Relaxed structures: P63/mcm Sc5Si3(0001) on Fm-3m NiSi2(111)

3 cells of Sc5Si3(0001) on 13 of NiSi2(111), with [10-10] along [3-41]; the film is strained by +0.4% and +0.4% in the plane and +0.0% along its normal. The learned potential PET-MAD placed the film on the substrate, for up to three pairs of terminations. DFT then relaxed up to 6 Å on each side of the interface, with the rest of the substrate held and the rest of the film rigid, and the same atoms of each slab alone.

The interface (52 Ni, 60 Sc and 140 Si atoms), relaxed in r2SCAN+rVV10:
252
Lattice="-3.8004 13.1649 0 -9.5009 -9.8737 0 0 0 35.84" pbc="T T F"
Si -9.504 -7.676 6.577
Si -7.604 -4.384 6.577
Si -9.504 -1.093 6.577
Si -5.704 -1.093 6.577
Si -1.903 -1.093 6.577
Si -11.404 2.198 6.577
Si -7.604 2.198 6.577
Si -3.803 2.198 6.577
Si -9.504 5.489 6.577
Si -5.704 5.489 6.577
Si -1.903 5.489 6.577
Si -7.604 8.78 6.577
Si -3.803 8.78 6.577
Ni -7.604 -6.578 7.337
Ni -9.505 -3.287 7.337
Ni -5.704 -3.287 7.337
Ni -11.405 0.004 7.337
Ni -7.604 0.004 7.337
Ni -3.804 0.004 7.337
Ni -0.004 0.004 7.337
Ni -9.505 3.296 7.337
Ni -5.704 3.296 7.337
Ni -1.904 3.296 7.337
Ni -7.604 6.587 7.337
Ni -3.804 6.587 7.337
Ni -5.704 9.878 7.337
Si -9.504 -5.481 8.057
Si -5.704 -5.481 8.057
Si -11.404 -2.189 8.057
Si -7.604 -2.189 8.057
Si -3.804 -2.189 8.057
Si -9.504 1.102 8.057
Si -5.704 1.102 8.057
Si -1.903 1.102 8.057
Si -11.404 4.393 8.057
Si -7.604 4.393 8.057
Si -3.804 4.393 8.057
Si -5.704 7.684 8.057
Si -3.804 10.976 8.057
Si -7.603 -6.581 9.624
Si -9.504 -3.29 9.624
Si -5.703 -3.29 9.624
Si -11.404 0.001 9.624
Si -7.603 0.001 9.624
Si -3.803 0.001 9.624
Si -0.003 0.001 9.624
Si -9.504 3.292 9.624
Si -5.703 3.292 9.624
Si -1.903 3.293 9.624
Si -7.603 6.584 9.624
Si -3.803 6.584 9.624
Si -5.703 9.875 9.624
Ni -9.504 -5.484 10.421
Ni -5.703 -5.484 10.421
Ni -11.404 -2.193 10.421
Ni -7.603 -2.193 10.421
Ni -3.803 -2.193 10.421
Ni -9.504 1.099 10.421
Ni -5.703 1.099 10.421
Ni -1.903 1.099 10.421
Ni -11.404 4.39 10.421
Ni -7.603 4.39 10.421
Ni -3.803 4.39 10.421
Ni -5.703 7.681 10.421
Ni -3.803 10.972 10.421
Si -9.503 -7.678 11.171
Si -7.603 -4.387 11.171
Si -9.503 -1.096 11.171
Si -5.703 -1.096 11.171
Si -1.902 -1.096 11.171
Si -11.403 2.196 11.171
Si -7.603 2.196 11.171
Si -3.802 2.196 11.171
Si -9.503 5.487 11.171
Si -5.703 5.487 11.171
Si -1.902 5.487 11.171
Si -7.603 8.778 11.171
Si -3.802 8.778 11.171
Si -9.513 -5.495 12.729
Si -5.689 -5.526 12.732
Si -11.421 -2.186 12.727
Si -7.602 -2.203 12.726
Si -3.793 -2.219 12.733
Si -9.489 1.108 12.741
Si -5.678 1.097 12.733
Si -1.9 1.097 12.742
Si -11.383 4.368 12.743
Si -7.559 4.39 12.739
Si -3.802 4.401 12.738
Si -5.703 7.663 12.718
Si -3.814 10.964 12.755
Ni -9.489 -7.689 13.471
Ni -7.599 -4.415 13.459
Ni -9.512 -1.095 13.469
Ni -5.692 -1.11 13.464
Ni -1.924 -1.097 13.508
Ni -11.401 2.177 13.525
Ni -7.56 2.208 13.502
Ni -3.791 2.219 13.518
Ni -9.455 5.437 13.522
Ni -1.917 5.504 13.486
Ni -7.592 8.723 13.49
Ni -3.843 8.752 13.503
Ni -5.678 5.511 13.566
Si -7.565 -6.622 14.24
Si -9.495 -3.307 14.204
Si -5.684 -3.313 14.203
Si -7.598 -0.006 14.219
Si -11.441 -0.037 14.275
Si -3.818 0.022 14.285
Si -0.02 -0.007 14.283
Si -9.493 3.247 14.331
Si -5.675 3.325 14.339
Si -1.87 3.314 14.277
Si -5.738 9.884 14.306
Si -7.592 6.559 14.388
Si -3.771 6.585 14.396
Si -9.45 -7.683 15.818
Si -7.554 -4.447 15.778
Si -9.525 -1.126 15.789
Si -5.679 -1.116 15.804
Si -7.558 2.235 15.835
Si -7.609 8.724 15.849
Si -3.881 8.767 15.84
Si -1.957 -1.057 15.905
Si -11.434 2.136 15.894
Si -3.752 2.269 15.877
Si -9.419 5.402 15.902
Si -5.654 5.543 15.918
Si -1.871 5.52 15.862
Ni -9.432 -3.318 16.446
Ni -5.658 -3.346 16.436
Ni -7.477 -6.671 16.492
Ni -11.53 -0.102 16.544
Ni -7.61 0.003 16.474
Ni -1.778 3.356 16.54
Ni -0.034 0.004 16.558
Ni -3.86 0.101 16.556
Ni -9.48 3.166 16.645
Ni -5.8 9.927 16.588
Ni -5.636 3.42 16.668
Ni -7.564 6.548 16.744
Ni -3.739 6.586 16.771
Si -7.52 -2.243 17.079
Si -9.63 0.879 17.242
Si -5.821 1.183 17.202
Si -9.261 -5.508 17.304
Si -11.427 4.324 17.327
Si -5.655 7.784 17.31
Si -5.758 -5.418 17.444
Si -3.901 -2.055 17.427
Si -1.9 1.183 17.354
Si -3.85 11.014 17.407
Si -11.116 -2.29 17.529
Si -3.611 4.31 17.521
Si -7.684 4.296 17.557
Sc -5.732 5.769 18.985
Sc -3.53 8.587 19.079
Si -6.222 3.037 19.151
Si -3.049 5.904 19.217
Si -8.248 6.872 19.238
Si -10.244 -0.493 19.313
Sc -9.553 -9.472 19.395
Sc -7.309 -6.93 19.369
Sc -8.521 1.578 19.424
Sc -1.19 3.74 19.435
Sc -6.721 9.23 19.37
Si -8.501 -4.491 19.495
Si -10.623 3.534 19.49
Si -4.934 -2.082 19.614
Sc -7.706 -1.659 19.55
Sc -5.15 0.557 19.577
Si -2.565 1.461 19.636
Si -4.583 10.949 19.66
Sc -6.003 -4.348 20.466
Sc -10.442 -2.985 20.47
Sc -8.347 4.51 20.499
Sc -11.609 1.306 20.649
Sc -4.034 3.559 20.562
Sc -2.76 -0.921 20.747
Sc -3.923 6.56 22.014
Sc -7.174 7.321 22.043
Sc -8.65 -5.629 22.143
Si -3.779 -3.165 22.068
Si -7.962 -2.878 22.092
Si -11.807 -1.127 22.093
Sc -6.707 2.059 22.133
Si -9.412 2.367 22.108
Si -1.868 4.564 22.113
Si -6.031 4.836 22.063
Si -9.895 6.502 22.072
Sc -5.786 -1.163 22.227
Sc -9.043 -0.353 22.151
Si -4.166 1.066 22.186
Sc -1.423 1.845 22.199
Sc -11.498 4.317 22.173
Sc -4.845 9.714 22.177
Si -4.134 12.486 22.157
Sc -5.918 -4.228 23.526
Sc -10.384 -3.099 23.529
Sc -8.444 4.593 23.524
Sc -2.748 -0.941 23.599
Sc -11.608 1.276 23.572
Sc -4.044 3.509 23.55
Sc -9.558 -9.377 24.973
Sc -7.235 -6.961 24.974
Sc -10.489 -6.154 24.975
Si -8.351 -4.491 25.026
Si -4.959 -1.966 25.023
Sc -7.657 -1.697 24.973
Si -10.169 -0.677 25.026
Sc -5.335 0.719 24.974
Sc -8.589 1.525 24.975
Si -2.568 1.517 25.026
Si -6.451 3.189 25.026
Si -10.66 3.519 25.023
Si -3.059 5.714 25.023
Sc -5.757 5.982 24.973
Si -8.269 7.002 25.026
Sc -3.434 8.398 24.974
Sc -6.689 9.205 24.975
Si -4.55 10.868 25.026
Sc -5.925 -4.207 26.47
Sc -10.361 -3.107 26.47
Sc -2.76 -0.913 26.47
Sc -11.626 1.278 26.47
Sc -4.025 3.472 26.47
Sc -8.461 4.573 26.47
Sc -8.627 -5.611 27.737
Sc -5.794 -1.163 27.73
Sc -9.059 -0.355 27.732
Sc -1.458 1.839 27.732
Sc -6.726 2.069 27.737
Sc -11.494 4.323 27.73
Sc -3.893 6.517 27.73
Sc -7.159 7.324 27.732
Sc -4.826 9.748 27.737
Si -3.773 -3.106 28.002
Si -7.953 -2.89 27.998
Si -11.75 -1.13 27.998
Si -4.149 1.064 27.998
Si -9.474 2.38 28.002
Si -1.873 4.574 28.002
Si -6.053 4.79 27.998
Si -9.85 6.55 27.998
Si -4.152 12.469 27.998
Sc -5.929 -4.206 29.329
Sc -10.36 -3.104 29.328
Sc -2.759 -0.91 29.328
Sc -11.63 1.279 29.329
Sc -4.029 3.473 29.329
Sc -8.46 4.575 29.328

The strained slab of P63/mcm Sc5Si3(0001) alone (60 Sc and 36 Si atoms), relaxed in r2SCAN+rVV10:
96
Lattice="-3.8004 13.1649 0 -9.5009 -9.8737 0 0 0 23.04" pbc="T T F"
Sc -9.577 -9.492 6.531
Sc -7.119 -6.937 6.531
Sc -10.56 -6.086 6.531
Si -8.362 -4.58 6.52
Si -5.014 -1.915 6.52
Sc -7.677 -1.812 6.531
Si -10.081 -0.661 6.521
Sc -5.219 0.742 6.531
Si -2.48 1.533 6.521
Sc -8.66 1.593 6.531
Si -6.462 3.1 6.52
Si -10.714 3.57 6.52
Si -3.114 5.765 6.52
Sc -5.777 5.867 6.53
Si -8.181 7.018 6.521
Sc -3.319 8.422 6.531
Sc -6.76 9.273 6.531
Si -4.561 10.78 6.519
Sc -5.919 -4.214 7.683
Sc -10.352 -3.118 7.683
Sc -2.751 -0.924 7.683
Sc -11.62 1.272 7.683
Sc -4.019 3.466 7.683
Sc -8.452 4.562 7.683
Sc -8.622 -5.631 9.275
Si -3.739 -3.142 9.278
Si -7.936 -2.862 9.276
Si -11.78 -1.152 9.277
Sc -5.794 -1.164 9.274
Sc -9.04 -0.361 9.274
Si -4.18 1.042 9.277
Sc -1.439 1.834 9.274
Sc -6.722 2.048 9.275
Si -9.44 2.344 9.278
Sc -11.495 4.322 9.274
Si -1.839 4.538 9.278
Si -6.036 4.818 9.276
Si -9.88 6.527 9.277
Sc -3.894 6.516 9.274
Sc -7.139 7.319 9.274
Sc -4.822 9.728 9.275
Si -4.136 12.498 9.276
Sc -5.919 -4.214 10.721
Sc -10.351 -3.116 10.721
Sc -2.751 -0.922 10.721
Sc -11.62 1.271 10.721
Sc -4.019 3.465 10.721
Sc -8.451 4.563 10.721
Sc -9.55 -9.386 12.137
Sc -7.227 -6.969 12.138
Sc -10.482 -6.163 12.14
Sc -7.65 -1.706 12.137
Sc -5.327 0.71 12.138
Sc -8.581 1.516 12.14
Sc -5.75 5.973 12.137
Sc -3.427 8.39 12.138
Sc -6.681 9.196 12.14
Si -8.343 -4.5 12.19
Si -4.952 -1.975 12.187
Si -10.161 -0.686 12.19
Si -2.561 1.508 12.19
Si -6.443 3.18 12.19
Si -10.652 3.511 12.187
Si -3.051 5.705 12.187
Si -8.261 6.994 12.19
Si -4.543 10.859 12.19
Sc -5.918 -4.216 13.634
Sc -10.353 -3.116 13.634
Sc -2.752 -0.922 13.634
Sc -11.618 1.269 13.634
Sc -4.018 3.463 13.634
Sc -8.453 4.564 13.634
Sc -8.619 -5.62 14.901
Sc -5.786 -1.172 14.894
Sc -9.051 -0.364 14.896
Sc -1.45 1.83 14.896
Sc -6.719 2.06 14.901
Sc -11.486 4.314 14.894
Sc -3.886 6.508 14.894
Sc -7.151 7.316 14.896
Sc -4.819 9.739 14.901
Si -3.766 -3.114 15.166
Si -7.945 -2.899 15.163
Si -11.743 -1.139 15.163
Si -4.142 1.055 15.163
Si -9.466 2.371 15.166
Si -1.865 4.565 15.166
Si -6.045 4.781 15.163
Si -9.842 6.541 15.163
Si -4.145 12.46 15.163
Sc -5.922 -4.215 16.494
Sc -10.352 -3.113 16.492
Sc -2.752 -0.919 16.492
Sc -11.622 1.27 16.494
Sc -4.022 3.464 16.494
Sc -8.452 4.566 16.492
